Relaxed structures from a DFT study of interstitial H at the coincidence interface of RuAl(110) with Si-terminated 3C-SiC(111)

They can include metastable forms and reference structures, such as a clean host or a free molecule. Learned potentials proposed many of the starting structures, and made any amorphous part.

A periodic cell (Al78C80HRu78Si80), relaxed in r2SCAN with the first 66 atoms held:
317
Lattice="-8.9482 8.4365 0 -5.9655 -12.6547 0 -0.5415 -0.1772 22.9711" pbc="T T T"
Si -8.289 -10.577 20.204
Si -5.266 -9.76 20.234
Si -10.53 -8.459 20.198
Si -4.512 -6.818 20.2
Si -12.781 -6.377 20.186
Si -9.772 -5.571 20.23
Si -6.78 -4.674 20.187
Si -14.988 -4.277 20.176
Si -3.815 -3.89 20.176
Si -11.979 -3.455 20.225
Si -9.026 -2.583 20.207
Si -6.049 -1.75 20.206
Si -3.044 -0.958 20.249
Si -11.249 -0.465 20.199
Si -8.294 0.38 20.213
Si -5.274 1.254 20.211
Si -10.504 2.497 20.154
Si -7.533 3.328 20.23
Si -9.776 5.386 20.202
Si -7.515 -7.658 20.253
C -7.003 -9.369 20.807
C -9.242 -7.257 20.842
C -3.278 -5.556 20.793
C -11.516 -5.171 20.834
C -8.513 -4.281 20.769
C -5.529 -3.414 20.829
C -2.553 -2.675 20.818
C -10.742 -2.168 20.755
C -12.961 -0.067 20.777
C -10.011 0.809 20.804
C -7.011 1.589 20.839
C -9.258 3.713 20.79
C -6.299 4.602 20.774
C -8.579 6.693 20.828
C -6.235 -6.356 20.936
C -13.73 -3.068 20.883
C -7.768 -1.312 20.882
C -4.812 -0.457 20.858
C -1.851 0.372 20.894
C -4.04 2.533 20.858
Ru -6.372 -0.106 22.499
Ru -6.388 -4.475 22.636
Ru -15.377 -4.432 22.608
Ru -3.488 -0.151 22.619
Ru -9.481 -8.559 22.699
Ru -6.478 -8.618 22.744
Ru -3.326 -4.41 22.695
Ru -9.369 -4.341 22.678
Ru -9.439 -0.077 22.74
Al -11.008 1.851 22.734
Al -10.937 -6.439 22.801
Ru -12.351 -4.352 22.76
Al -4.968 -2.362 22.795
Al -2.024 -2.256 22.817
Al -10.909 -2.214 22.808
Al -7.884 -2.237 22.832
Al -7.847 1.945 22.787
Ru -6.439 4.141 22.818
Al -7.944 6.161 22.79
Al -7.885 -10.7 22.891
Al -7.975 -6.51 22.857
Al -4.991 -6.472 22.894
Al -13.923 -2.303 22.874
Ru -12.575 -0.149 22.872
Al -4.851 2.02 22.853
Ru -9.382 3.953 22.886
Al -7.364 -4.182 1.828
Al -4.386 -4.202 1.836
Ru -5.877 -2.083 1.835
Al -4.417 0.022 1.849
Ru -8.895 2.183 1.822
Ru -8.882 6.323 1.835
Ru -5.903 -10.545 1.91
Al -10.318 -8.41 1.905
Al -7.411 -8.408 1.863
Ru -11.856 -6.303 1.895
Ru -8.894 -6.267 1.888
Ru -5.913 -6.301 1.929
Al -13.355 -4.201 1.897
Al -10.4 -4.168 1.908
Ru -11.868 -2.058 1.886
Ru -8.866 -2.085 1.858
Ru -2.93 -2.061 1.862
Al -10.326 0.021 1.904
Al -7.373 0.029 1.857
Al -1.394 0.002 1.886
Ru -11.863 2.106 1.902
Ru -5.875 2.129 1.856
Ru -2.892 2.099 1.906
Al -4.475 -8.419 1.984
Al -7.347 4.249 1.989
Al -10.45 4.257 1.953
Al -7.371 -10.538 4.039
Ru -8.859 -8.417 3.988
Ru -5.919 -8.422 4.021
Al -10.367 -6.3 4.004
Al -7.388 -6.296 4.011
Al -4.402 -6.309 4.037
Ru -14.838 -4.208 3.99
Ru -11.87 -4.195 3.993
Ru -8.868 -4.18 3.963
Ru -5.882 -4.186 3.959
Ru -2.938 -4.195 4.003
Al -13.349 -2.081 4.026
Al -10.374 -2.073 3.992
Al -7.376 -2.075 3.98
Al -4.393 -2.078 3.998
Al -1.419 -2.092 3.997
Ru -11.855 0.035 4.013
Ru -8.869 0.042 3.974
Ru -5.892 0.025 3.956
Ru -2.903 0.015 3.983
Al -10.364 2.139 4.011
Al -7.399 2.14 3.989
Al -4.398 2.126 4.009
Ru -8.893 4.24 4.001
Ru -5.872 4.238 3.998
Al -7.399 6.34 3.993
Al -7.38 -4.184 6.049
Al -10.355 -8.419 6.077
Al -7.374 -8.428 6.109
Al -4.4 -8.403 6.11
Ru -11.871 -6.298 6.097
Ru -8.858 -6.297 6.097
Ru -5.898 -6.306 6.145
Al -13.355 -4.191 6.097
Al -10.362 -4.187 6.051
Al -4.399 -4.198 6.11
Ru -11.854 -2.07 6.141
Ru -8.888 -2.073 6.088
Ru -5.88 -2.094 6.094
Ru -2.892 -2.097 6.141
Al -10.367 0.038 6.098
Al -7.385 0.03 6.07
Al -4.396 0.01 6.061
Al -1.403 0.012 6.101
Ru -8.887 2.149 6.142
Ru -5.899 2.131 6.105
Ru -2.906 2.1 6.121
Al -10.375 4.243 6.114
Al -7.391 4.237 6.071
Ru -8.874 6.34 6.14
Ru -5.871 -10.526 6.153
Ru -11.852 2.15 6.151
Ru -8.881 -4.2 8.133
Al -7.4 -2.083 8.126
Ru -5.866 0.002 8.145
Al -7.354 -10.545 8.208
Ru -8.862 -8.44 8.164
Ru -5.871 -8.379 8.242
Al -10.34 -6.319 8.152
Ru -14.825 -4.233 8.227
Ru -11.827 -4.199 8.167
Ru -5.925 -4.237 8.189
Al -4.384 -2.129 8.23
Al -10.374 -2.049 8.233
Ru -2.914 -0.038 8.212
Ru -11.862 0.09 8.242
Ru -8.874 0.052 8.194
Al -7.371 2.137 8.235
Al -4.431 2.122 8.186
Ru -8.858 4.268 8.233
Ru -5.912 4.26 8.158
Al -7.41 -6.328 8.273
Al -4.406 -6.289 8.293
Ru -2.894 -4.187 8.27
Al -13.303 -2.071 8.279
Al -1.406 -2.097 8.325
Al -10.353 2.156 8.32
Al -7.375 6.37 8.283
Al -10.377 -8.48 10.114
Al -7.393 -8.469 10.185
Al -7.503 -4.202 10.178
Al -4.506 -4.197 10.155
Al -13.223 -4.129 10.186
Al -10.297 -4.09 10.194
Al -4.451 -0.073 10.231
Al -7.292 0.041 10.185
Al -1.444 0.015 10.211
Al -10.384 0.083 10.235
Al -10.252 4.214 10.225
Al -7.352 4.281 10.204
Al -4.409 -8.436 10.283
Ru -8.823 -2.05 10.293
Ru -5.968 -2.098 10.25
Ru -2.872 2.117 10.283
Ru -5.857 -10.545 10.357
Ru -11.781 -6.322 10.354
Ru -9.041 -6.309 10.374
Ru -5.825 2.11 10.369
Ru -11.791 -2.055 10.456
Ru -8.78 2.081 10.53
Ru -11.963 2.222 10.642
Ru -6.068 -6.28 10.817
Ru -8.802 6.533 10.78
Ru -2.889 -2.295 10.853
H -3.221 0.941 11.331
Si -10.407 2.403 12.53
Si -8.337 -10.517 12.62
Si -5.374 -9.769 12.583
Si -7.6 -7.575 12.649
Si -4.513 -6.828 12.607
Si -12.744 -6.384 12.556
Si -9.758 -5.513 12.579
Si -15.025 -4.19 12.622
Si -3.86 -3.786 12.648
Si -12.008 -3.298 12.618
Si -9.051 -2.54 12.623
Si -6.079 -1.658 12.573
Si -11.327 -0.585 12.637
Si -5.393 1.331 12.639
Si -7.61 3.248 12.618
Si -10.589 -8.491 12.673
Si -6.794 -4.629 12.677
Si -3.127 -0.8 12.726
Si -8.347 0.479 12.658
Si -9.816 5.43 12.664
C -3.285 -5.511 13.136
C -6.292 -6.351 13.202
C -11.52 -5.063 13.196
C -2.592 -2.534 13.223
C -8.537 6.722 13.171
C -7.082 -9.271 13.285
C -9.326 -7.21 13.291
C -8.532 -4.242 13.283
C -5.562 -3.371 13.288
C -13.763 -2.988 13.306
C -7.801 -1.251 13.267
C -4.851 -0.388 13.287
C -13.051 -0.077 13.273
C -1.84 0.427 13.291
C -10.089 0.74 13.31
C -9.323 3.756 13.293
C -6.361 4.58 13.264
C -10.74 -2.173 13.405
C -7.086 1.649 13.403
C -4.09 2.513 13.354
Si -3.304 -5.541 15.106
Si -11.525 -5.092 15.123
Si -8.547 6.705 15.133
Si -7.068 -9.297 15.171
Si -9.3 -7.209 15.182
Si -6.292 -6.37 15.153
Si -8.54 -4.248 15.167
Si -5.566 -3.393 15.167
Si -13.769 -2.987 15.175
Si -2.601 -2.552 15.167
Si -10.768 -2.157 15.23
Si -7.803 -1.279 15.166
Si -4.835 -0.417 15.177
Si -13.031 -0.059 15.16
Si -1.837 0.408 15.177
Si -10.052 0.776 15.179
Si -7.065 1.657 15.233
Si -4.078 2.509 15.212
Si -9.308 3.751 15.166
Si -6.328 4.593 15.157
C -5.042 -5.107 15.736
C -6.555 -10.994 15.798
C -8.787 -8.887 15.831
C -5.805 -8.054 15.793
C -11.041 -6.785 15.772
C -8.027 -5.95 15.777
C -13.271 -4.694 15.761
C -10.273 -3.861 15.818
C -7.291 -2.983 15.792
C -4.319 -2.127 15.783
C -12.518 -1.739 15.813
C -1.335 -1.307 15.762
C -9.523 -0.891 15.83
C -6.553 -0.035 15.836
C -3.565 0.808 15.823
C -11.787 1.217 15.769
C -8.815 2.063 15.808
C -5.814 2.923 15.829
C -11.047 4.182 15.751
C -8.061 5.018 15.774
Si -6.549 -10.998 17.685
Si -8.782 -8.886 17.712
Si -5.795 -8.065 17.698
Si -11.033 -6.792 17.673
Si -8.027 -5.958 17.686
Si -5.045 -5.117 17.652
Si -13.263 -4.691 17.665
Si -10.272 -3.855 17.704
Si -7.289 -2.991 17.681
Si -4.314 -2.148 17.684
Si -12.508 -1.738 17.695
Si -1.332 -1.32 17.68
Si -9.523 -0.886 17.697
Si -6.547 -0.034 17.711
Si -3.563 0.805 17.706
Si -11.773 1.21 17.665
Si -8.791 2.058 17.687
Si -5.802 2.925 17.699
Si -11.036 4.169 17.66
Si -8.049 5.006 17.677
C -8.279 -10.593 18.324
C -5.288 -9.767 18.321
C -10.519 -8.471 18.304
C -7.513 -7.632 18.34
C -4.552 -6.797 18.301
C -12.778 -6.378 18.292
C -9.77 -5.551 18.32
C -6.772 -4.695 18.287
C -15.007 -4.265 18.291
C -3.817 -3.847 18.276
C -12.018 -3.443 18.312
C -9.01 -2.582 18.314
C -6.04 -1.731 18.321
C -3.066 -0.898 18.336
C -11.257 -0.471 18.292
C -8.28 0.371 18.325
C -5.289 1.232 18.328
C -10.529 2.475 18.273
C -7.538 3.311 18.315
C -9.783 5.423 18.29

A slab (Al78C80HRu78Si80, net moment 11.2 μB), relaxed in r2SCAN with the first 66 atoms held:
317
Lattice="-8.9482 8.4365 0 -5.9655 -12.6547 0 0 0 33.66" pbc="T T F"
Si -3.815 -3.89 14.043
Si -0.074 -0.059 14.044
Si -10.504 2.497 14.022
Si -5.266 -9.76 14.102
Si -7.515 -7.658 14.121
Si -4.512 -6.818 14.068
Si -9.772 -5.571 14.098
Si -6.78 -4.674 14.054
Si -11.979 -3.455 14.092
Si -9.026 -2.583 14.074
Si -6.049 -1.75 14.074
Si -3.044 -0.958 14.117
Si -11.249 -0.465 14.066
Si -8.294 0.38 14.081
Si -5.274 1.254 14.079
Si -2.323 2.077 14.072
Si -7.533 3.328 14.097
Si -4.564 4.195 14.066
Si -9.776 5.386 14.07
Si -6.815 6.277 14.053
C -4.012 -8.504 14.644
C -8.513 -4.281 14.636
C -10.742 -2.168 14.622
C -6.299 4.602 14.642
C -7.003 -9.369 14.675
C -9.242 -7.257 14.709
C -3.278 -5.556 14.661
C -11.516 -5.171 14.701
C -5.529 -3.414 14.696
C -2.553 -2.675 14.686
C -7.768 -1.312 14.749
C -4.812 -0.457 14.726
C -10.011 0.809 14.672
C -7.011 1.589 14.706
C -4.04 2.533 14.726
C -9.258 3.713 14.658
C -8.579 6.693 14.696
C -6.235 -6.356 14.803
C -13.73 -3.068 14.751
C -1.851 0.372 14.762
Ru -6.372 -0.106 16.366
Ru -6.388 -4.475 16.504
Ru -9.369 -4.341 16.546
Ru -3.488 -0.151 16.487
Ru -0.463 -0.214 16.475
Ru -9.481 -8.559 16.567
Ru -6.478 -8.618 16.611
Ru -12.351 -4.352 16.628
Ru -3.326 -4.41 16.563
Ru -9.439 -0.077 16.608
Al -11.008 1.851 16.601
Al -7.975 -6.51 16.725
Al -10.937 -6.439 16.668
Al -4.968 -2.362 16.663
Al -13.923 -2.303 16.742
Al -2.024 -2.256 16.685
Al -10.909 -2.214 16.676
Al -7.884 -2.237 16.699
Ru -12.575 -0.149 16.739
Al -7.847 1.945 16.654
Al -4.851 2.02 16.721
Ru -6.439 4.141 16.685
Al -7.944 6.161 16.658
Al -7.885 -10.7 16.758
Al -4.991 -6.472 16.762
Ru -9.382 3.953 16.754
H -6.07 -1.698 5.002
Si -5.338 -9.702 6.504
Si -7.564 -7.611 6.518
Si -4.591 -6.765 6.51
Si -9.779 -5.51 6.521
Si -6.807 -4.663 6.526
Si -3.833 -3.812 6.51
Si -9.023 -2.554 6.519
Si -6.062 -1.708 6.489
Si -3.095 -0.865 6.519
Si -11.295 -0.42 6.507
Si -0.131 -0.043 6.513
Si -8.302 0.398 6.51
Si -5.32 1.242 6.519
Si -2.343 2.082 6.516
Si -10.543 2.508 6.501
Si -7.564 3.345 6.508
Si -4.574 4.192 6.519
Si -9.809 5.456 6.514
Si -6.838 6.286 6.514
Si -12.04 -3.395 6.852
C -7.061 -9.307 7.13
C -4.079 -8.464 7.121
C -9.297 -7.198 7.138
C -6.317 -6.358 7.139
C -3.331 -5.514 7.109
C -11.534 -5.098 7.106
C -8.547 -4.248 7.136
C -5.566 -3.395 7.124
C -13.781 -2.98 7.094
C -2.585 -2.558 7.129
C -10.781 -2.133 7.097
C -7.788 -1.294 7.128
C -4.826 -0.455 7.132
C -1.841 0.392 7.14
C -10.038 0.813 7.123
C -7.056 1.657 7.127
C -4.07 2.502 7.136
C -9.296 3.766 7.12
C -6.311 4.609 7.123
C -8.556 6.716 7.134
Si -7.054 -9.307 9.033
Si -4.072 -8.467 9.028
Si -9.287 -7.205 9.039
Si -6.307 -6.364 9.038
Si -3.326 -5.52 9.012
Si -8.535 -4.254 9.043
Si -5.556 -3.409 9.022
Si -2.583 -2.567 9.029
Si -7.787 -1.298 9.027
Si -4.815 -0.455 9.03
Si -1.84 0.384 9.039
Si -10.035 0.813 9.023
Si -7.051 1.653 9.027
Si -4.066 2.498 9.038
Si -9.293 3.757 9.021
Si -6.312 4.599 9.026
Si -8.555 6.705 9.038
Si -11.528 -5.102 9.067
Si -13.776 -2.983 9.06
Si -10.773 -2.138 9.063
C -6.555 -11.005 9.649
C -11.028 -6.79 9.648
C -5.056 -5.103 9.637
C -13.27 -4.681 9.648
C -2.078 -4.262 9.636
C -12.514 -1.73 9.646
C -9.523 -0.883 9.636
C -11.771 1.224 9.634
C -8.784 2.065 9.642
C -5.801 2.912 9.646
C -8.043 5.013 9.647
C -8.781 -8.895 9.661
C -5.801 -8.059 9.658
C -8.041 -5.947 9.662
C -10.274 -3.838 9.661
C -7.288 -2.992 9.652
C -4.313 -2.146 9.654
C -1.337 -1.307 9.659
C -6.544 -0.037 9.657
C -3.566 0.802 9.662
Si -5.049 -5.111 11.532
Si -2.075 -4.269 11.533
Si -9.523 -0.886 11.545
Si -11.764 1.212 11.535
Si -8.776 2.057 11.541
Si -5.797 2.916 11.546
Si -8.044 5.001 11.55
Si -6.545 -11.003 11.556
Si -8.778 -8.89 11.566
Si -5.79 -8.066 11.566
Si -11.029 -6.794 11.555
Si -8.032 -5.955 11.564
Si -13.264 -4.684 11.553
Si -10.27 -3.843 11.576
Si -7.284 -2.996 11.55
Si -4.31 -2.156 11.552
Si -12.502 -1.734 11.561
Si -1.335 -1.32 11.559
Si -6.543 -0.034 11.558
Si -3.562 0.8 11.563
C -3.81 -3.849 12.146
C -11.251 -0.473 12.143
C -10.515 2.471 12.134
C -5.283 -9.77 12.176
C -7.514 -7.635 12.196
C -4.548 -6.798 12.163
C -9.774 -5.544 12.182
C -6.776 -4.695 12.159
C -12.014 -3.436 12.172
C -9.008 -2.576 12.166
C -6.039 -1.73 12.176
C -3.068 -0.897 12.201
C -0.092 -0.045 12.161
C -8.276 0.367 12.167
C -5.287 1.23 12.178
C -2.312 2.06 12.175
C -7.527 3.307 12.17
C -4.55 4.177 12.154
C -9.775 5.423 12.16
C -6.809 6.278 12.154
Ru -6.447 -10.721 18.744
Al -7.957 -8.582 18.705
Ru -12.398 -6.476 18.741
Ru -3.459 -6.504 18.741
Ru -9.441 -6.443 18.728
Al -13.895 -4.376 18.742
Al -7.913 -4.358 18.678
Al -4.936 -4.378 18.679
Ru -9.408 -2.26 18.696
Ru -6.422 -2.256 18.671
Ru -12.41 -2.235 18.726
Ru -3.474 -2.237 18.698
Al -10.872 -0.155 18.744
Al -4.962 -0.153 18.696
Al -1.943 -0.172 18.728
Al -7.914 -0.146 18.703
Ru -3.437 1.928 18.742
Ru -9.437 2 18.668
Ru -6.419 1.954 18.695
Al -4.901 4.07 18.748
Ru -9.422 6.149 18.678
Al -5.021 -8.593 18.825
Ru -6.463 -6.476 18.766
Al -10.94 -4.345 18.76
Al -10.988 4.079 18.791
Al -7.885 4.074 18.831
Ru -9.41 -8.587 20.84
Al -10.911 -6.472 20.849
Ru -9.415 -4.355 20.834
Ru -6.439 -4.359 20.813
Ru -3.485 -4.367 20.842
Al -13.9 -2.258 20.849
Al -10.907 -2.251 20.83
Al -7.923 -2.251 20.816
Al -4.956 -2.253 20.826
Al -1.969 -2.264 20.822
Ru -3.459 -0.158 20.834
Ru -0.47 -0.164 20.834
Ru -9.41 -0.137 20.825
Ru -6.439 -0.146 20.814
Al -10.907 1.964 20.832
Al -7.935 1.966 20.815
Al -4.943 1.954 20.841
Ru -9.432 4.069 20.849
Al -7.93 6.168 20.834
Al -7.929 -10.714 20.86
Ru -6.473 -8.592 20.869
Al -7.949 -6.466 20.854
Al -4.954 -6.484 20.856
Ru -12.411 -4.37 20.852
Ru -12.401 -0.145 20.855
Ru -6.416 4.063 20.859
Al -10.907 -4.363 22.946
Al -7.926 -4.363 22.94
Al -4.961 -4.368 22.948
Ru -9.418 -2.253 22.947
Ru -6.442 -2.254 22.948
Ru -3.46 -2.26 22.949
Al -1.967 -0.152 22.944
Al -10.907 -0.146 22.942
Al -7.927 -0.145 22.937
Al -4.951 -0.149 22.939
Al -10.92 4.069 22.945
Al -7.929 4.07 22.945
Ru -6.438 -10.697 22.966
Al -7.942 -8.586 22.972
Al -4.952 -8.584 22.952
Ru -12.406 -6.474 22.959
Ru -9.424 -6.471 22.964
Ru -6.446 -6.476 22.961
Ru -3.455 -6.475 22.958
Al -13.901 -4.369 22.953
Ru -12.403 -2.256 22.955
Ru -9.42 1.963 22.951
Ru -6.44 1.961 22.951
Ru -3.459 1.958 22.961
Al -4.937 4.072 22.958
Ru -9.426 6.175 22.951
Ru -12.403 -4.364 25.044
Ru -9.419 -4.364 25.044
Ru -6.442 -4.364 25.046
Ru -3.457 -4.365 25.042
Ru -12.404 -0.146 25.044
Ru -9.421 -0.148 25.039
Ru -6.44 -0.148 25.041
Ru -3.46 -0.149 25.043
Ru -0.477 -0.148 25.046
Ru -9.422 4.071 25.043
Ru -6.441 4.072 25.046
Al -7.933 -10.693 25.065
Ru -9.426 -8.584 25.058
Ru -6.439 -8.585 25.054
Al -10.914 -6.473 25.065
Al -7.932 -6.475 25.066
Al -4.951 -6.474 25.06
Al -13.895 -2.257 25.063
Al -10.91 -2.256 25.056
Al -7.93 -2.256 25.055
Al -4.95 -2.258 25.054
Al -1.968 -2.256 25.055
Al -10.911 1.963 25.057
Al -7.93 1.962 25.056
Al -4.951 1.961 25.06
Al -7.933 6.182 25.059
Al -7.931 -8.582 27.139
Al -4.945 -8.583 27.134
Al -13.896 -4.363 27.128
Al -10.913 -4.365 27.128
Al -7.931 -4.367 27.132
Al -4.947 -4.365 27.128
Al -10.91 -0.147 27.126
Al -7.932 -0.148 27.125
Al -4.951 -0.146 27.128
Al -1.968 -0.145 27.13
Ru -9.421 1.964 27.149
Al -10.914 4.073 27.126
Al -7.933 4.073 27.128
Al -4.953 4.071 27.136
Ru -6.438 -10.69 27.158
Ru -12.408 -6.474 27.155
Ru -9.425 -6.474 27.16
Ru -6.438 -6.472 27.159
Ru -3.454 -6.474 27.151
Ru -12.402 -2.256 27.153
Ru -9.42 -2.257 27.152
Ru -6.44 -2.257 27.152
Ru -3.459 -2.255 27.151
Ru -6.443 1.959 27.153
Ru -3.458 1.962 27.158
Ru -9.425 6.183 27.151
